Relaxed structures: Pnna BiTaO4(010) on Cmcm Ta3N5(001)

2 cells of BiTaO4(010) on 3 of Ta3N5(001), with [10-1] along [310]; the film is strained by +3.2% and +3.1% in the plane and −1.9% along its normal. The learned potential PET-MAD placed the film on the substrate, for up to three pairs of terminations. DFT then relaxed up to 6 Å on each side of the interface, with the rest of the substrate held and the rest of the film rigid, and the same atoms of each slab alone.

The interface (16 Bi, 75 N, 64 O and 61 Ta atoms), relaxed in r2SCAN+rVV10:
216
Lattice="5.811 5.1202 0 -5.811 5.1202 0 0 0 61.44" pbc="T T F"
N -1.94 2.02 6.846
N 1.934 2.02 6.846
N -0.003 7.14 6.846
Ta -0.003 1.461 7.112
Ta -1.94 6.581 7.112
Ta 1.934 6.581 7.112
N -1.939 4.817 7.568
N 1.935 4.817 7.568
N -0.002 9.937 7.568
Ta -1.938 3.241 8.671
Ta 1.936 3.241 8.671
Ta -0.001 8.361 8.671
N -0.001 2.507 8.781
N -1.938 7.627 8.781
N 1.936 7.627 8.781
N -1.935 4.658 10.179
N 1.939 4.658 10.179
N 0.002 9.778 10.179
N -1.938 1.987 10.583
N 1.937 1.987 10.583
N -0.001 7.107 10.583
Ta 0.002 1.381 10.781
Ta -1.935 6.501 10.781
Ta 1.939 6.501 10.781
Ta -1.937 3.752 11.993
Ta 1.937 3.752 11.993
Ta 0 8.872 11.993
N 0 3.158 12.133
N -1.937 8.278 12.133
N 1.937 8.278 12.133
N 0 0.482 12.601
N -1.937 5.602 12.601
N 1.937 5.602 12.601
Ta 0 2.016 13.944
N -1.937 2.694 13.944
N 1.937 2.694 13.944
Ta -1.937 7.136 13.944
Ta 1.937 7.136 13.944
N 0 7.814 13.944
N 0 0.482 15.288
N -1.937 5.602 15.288
N 1.937 5.602 15.288
N 0 3.158 15.756
N -1.937 8.278 15.756
N 1.937 8.278 15.756
Ta -1.937 3.752 15.896
Ta 1.937 3.752 15.896
Ta 0 8.872 15.896
Ta 0 1.369 17.129
Ta -1.937 6.489 17.129
Ta 1.937 6.489 17.129
N -1.937 1.963 17.269
N 1.937 1.963 17.269
N 0 7.083 17.269
N -1.937 4.639 17.736
N 1.937 4.639 17.736
N 0 9.759 17.736
N 0 2.426 19.08
Ta -1.937 3.104 19.08
Ta 1.937 3.104 19.08
N -1.937 7.547 19.08
N 1.937 7.547 19.08
Ta 0 8.224 19.08
N -1.937 4.639 20.424
N 1.937 4.639 20.424
N 0 9.759 20.424
N -1.937 1.963 20.892
N 1.937 1.963 20.892
N 0 7.083 20.892
Ta 0 1.369 21.032
Ta -1.937 6.489 21.032
Ta 1.937 6.489 21.032
Ta -1.937 3.752 22.265
Ta 1.937 3.752 22.265
Ta 0 8.872 22.265
N 0 3.158 22.405
N -1.937 8.278 22.405
N 1.937 8.278 22.405
N 0 0.482 22.873
N -1.937 5.602 22.873
N 1.937 5.602 22.873
Ta 0 2.016 24.216
N -1.937 2.694 24.216
N 1.937 2.694 24.216
Ta -1.937 7.136 24.216
Ta 1.937 7.136 24.216
N 0 7.814 24.216
N 0 0.482 25.56
N -1.937 5.602 25.56
N 1.937 5.602 25.56
N 0 3.158 26.028
N -1.937 8.278 26.028
N 1.937 8.278 26.028
Ta -1.937 3.752 26.168
Ta 1.937 3.752 26.168
Ta 0 8.872 26.168
Ta 0 1.361 27.402
Ta -1.917 6.491 27.382
Ta 1.917 6.49 27.386
N -1.953 1.961 27.554
N 1.95 1.962 27.559
N 0.002 7.094 27.569
N -1.9 4.638 27.994
N 1.893 4.645 28.005
N 0.007 9.757 27.977
N -0.005 2.435 29.312
Ta -1.874 3.1 29.352
Ta 1.852 3.108 29.353
N 1.956 7.546 29.424
N -1.951 7.577 29.386
Ta 0.008 8.29 29.438
N -1.966 4.735 30.593
N 0.002 9.876 30.551
N 1.953 4.743 30.659
Ta -1.91 6.498 31.122
N 1.87 2.105 31.215
Ta 1.882 6.501 31.198
N -0.011 7.08 31.212
N -1.843 2.066 31.253
Ta 0.025 1.203 31.46
Bi 2.854 3.879 32.594
Bi -2.325 3.857 32.677
O -0.303 4.528 33.101
O -2.434 6.276 33.09
O -0.035 0.301 33.207
O 2.418 6.081 33.16
O 1.672 3.128 34.302
O -1.473 2.784 34.508
O -1.354 8.163 34.491
O 1.501 8.236 34.463
Ta 0.107 9.405 34.843
Ta 0.124 4.241 34.916
Ta -2.715 6.73 34.991
Ta 2.936 6.703 35.024
O -1.441 5.413 35.534
O 4.195 5.426 35.548
O -4.29 5.707 35.456
O 1.316 5.593 35.592
O -0.115 3.382 36.678
O -2.93 7.597 36.754
O 2.795 7.566 36.786
O -0.012 8.741 36.768
Bi 0.87 1.909 37.832
Bi -2.072 4.103 37.849
Bi 3.74 4.103 37.849
Bi 0.87 7.029 37.832
O -1.091 2.55 38.963
O 1.8 3.486 38.953
O -1.091 7.67 38.963
O 1.8 8.606 38.953
O 0.194 0.456 40.102
O -2.685 5.543 40.104
O 3.126 5.543 40.104
O 0.194 5.577 40.102
Ta -1.475 1.746 40.723
Ta -4.381 4.306 40.722
Ta 1.43 4.306 40.722
Ta -1.475 6.866 40.723
O -2.718 3.009 41.346
O 0.22 2.984 41.341
O 3.093 3.009 41.346
O 0.22 8.104 41.341
O -4 5.105 42.484
O 1.811 5.105 42.484
O -1.103 6.048 42.491
O 4.708 6.048 42.491
Bi 0.835 1.543 43.596
Bi -2.037 4.471 43.615
Bi 3.774 4.471 43.615
Bi 0.835 6.663 43.596
O -0.098 5.092 44.721
O 5.713 5.092 44.721
O -3.016 6.022 44.73
O 2.795 6.022 44.73
O -1.424 3.028 45.863
O 1.508 2.998 45.867
O -1.424 8.149 45.863
O 1.508 8.118 45.867
Ta 0.272 4.269 46.489
Ta -2.634 6.829 46.487
Ta 3.177 6.829 46.487
Ta 0.272 9.389 46.489
O -4.329 5.587 47.112
O -1.396 5.561 47.107
O 1.482 5.587 47.112
O 4.415 5.561 47.107
O -0.112 3.461 48.245
O -0.112 8.581 48.245
O 2.808 2.53 48.256
O 2.808 7.65 48.256
Bi 0.87 1.909 49.363
Bi -2.072 4.103 49.379
Bi 3.74 4.103 49.379
Bi 0.87 7.029 49.363
O 1.78 3.533 50.416
O 1.78 8.653 50.416
O -1.11 2.56 50.531
O -1.11 7.68 50.531
O 0.11 0.397 51.589
O -2.744 5.528 51.609
O 0.11 5.517 51.589
O 3.067 5.528 51.609
Ta -4.326 4.402 52.208
Ta 1.485 4.402 52.208
Ta -1.541 1.73 52.285
Ta -1.541 6.851 52.285
O 0.302 2.921 52.807
O -2.817 2.97 52.803
O 2.994 2.97 52.803
O 0.302 8.041 52.807
O -4.189 5.233 53.942
O 1.622 5.233 53.942
O -1.076 1.151 54.07
O -1.076 6.271 54.07
Bi 0.79 1.878 54.588
Bi 0.79 6.998 54.588

The strained slab of Pnna BiTaO4(010) alone (16 Bi, 64 O and 16 Ta atoms), relaxed in r2SCAN+rVV10:
96
Lattice="5.811 5.1202 0 -5.811 5.1202 0 0 0 35.84" pbc="T T F"
Bi -2.151 4.057 7.031
Bi 3.659 4.056 7.031
O -0.23 4.807 7.459
O -0.231 9.927 7.459
O -2.891 5.905 7.578
O 2.92 5.905 7.578
O 1.697 3.121 8.649
O 1.696 8.241 8.649
O -1.469 3 8.751
O -1.469 8.12 8.751
Ta 0.312 4.25 9.209
Ta 0.312 9.37 9.208
Ta -2.712 6.681 9.332
Ta 3.099 6.681 9.332
O -1.371 5.533 9.924
O 4.44 5.533 9.924
O -4.346 5.635 9.897
O 1.465 5.635 9.898
O -0.077 3.41 10.968
O -0.077 8.531 10.968
O -3.001 7.569 11.104
O 2.81 7.569 11.104
Bi 0.86 1.872 12.146
Bi 0.861 6.993 12.146
Bi -2.081 4.066 12.162
Bi 3.73 4.066 12.162
O -1.101 2.513 13.277
O 1.791 3.45 13.267
O -1.1 7.634 13.277
O 1.791 8.57 13.267
O 0.185 0.42 14.415
O -2.694 5.506 14.417
O 0.185 5.54 14.415
O 3.117 5.506 14.417
Ta -1.484 1.709 15.036
Ta -4.39 4.269 15.036
Ta 1.421 4.269 15.036
Ta -1.484 6.83 15.036
O 0.211 2.947 15.654
O -2.727 2.973 15.659
O 3.084 2.973 15.659
O 0.211 8.068 15.654
O -4.009 5.068 16.797
O 1.802 5.068 16.797
O -1.112 6.011 16.805
O 4.699 6.011 16.805
Bi 0.826 1.507 17.91
Bi -2.046 4.434 17.928
Bi 3.765 4.434 17.928
Bi 0.826 6.627 17.91
O -0.107 5.056 19.035
O 5.704 5.056 19.035
O -3.026 5.986 19.043
O 2.786 5.986 19.043
O -1.433 2.992 20.177
O 1.499 2.962 20.18
O -1.434 8.112 20.177
O 1.499 8.082 20.18
Ta 0.263 4.232 20.802
Ta -2.643 6.792 20.8
Ta 3.168 6.792 20.8
Ta 0.263 9.352 20.802
O -1.405 5.524 21.421
O 4.406 5.524 21.421
O -4.338 5.55 21.425
O 1.473 5.551 21.425
O 2.799 2.493 22.57
O -0.121 3.424 22.559
O 2.799 7.613 22.57
O -0.121 8.545 22.559
Bi 0.86 1.872 23.676
Bi -2.081 4.066 23.692
Bi 3.73 4.066 23.692
Bi 0.861 6.993 23.676
O 1.77 3.496 24.73
O 1.771 8.617 24.73
O -1.119 2.524 24.845
O -1.119 7.644 24.845
O 0.101 0.36 25.902
O -2.753 5.491 25.922
O 0.101 5.48 25.902
O 3.058 5.491 25.922
Ta -4.335 4.366 26.521
Ta 1.476 4.366 26.521
Ta -1.55 1.694 26.598
Ta -1.55 6.814 26.598
O -2.826 2.933 27.116
O 0.293 2.884 27.12
O 2.985 2.933 27.116
O 0.293 8.005 27.12
O -4.198 5.197 28.255
O 1.613 5.197 28.255
O -1.085 1.114 28.383
O -1.085 6.234 28.383
Bi 0.781 1.841 28.901
Bi 0.781 6.962 28.901
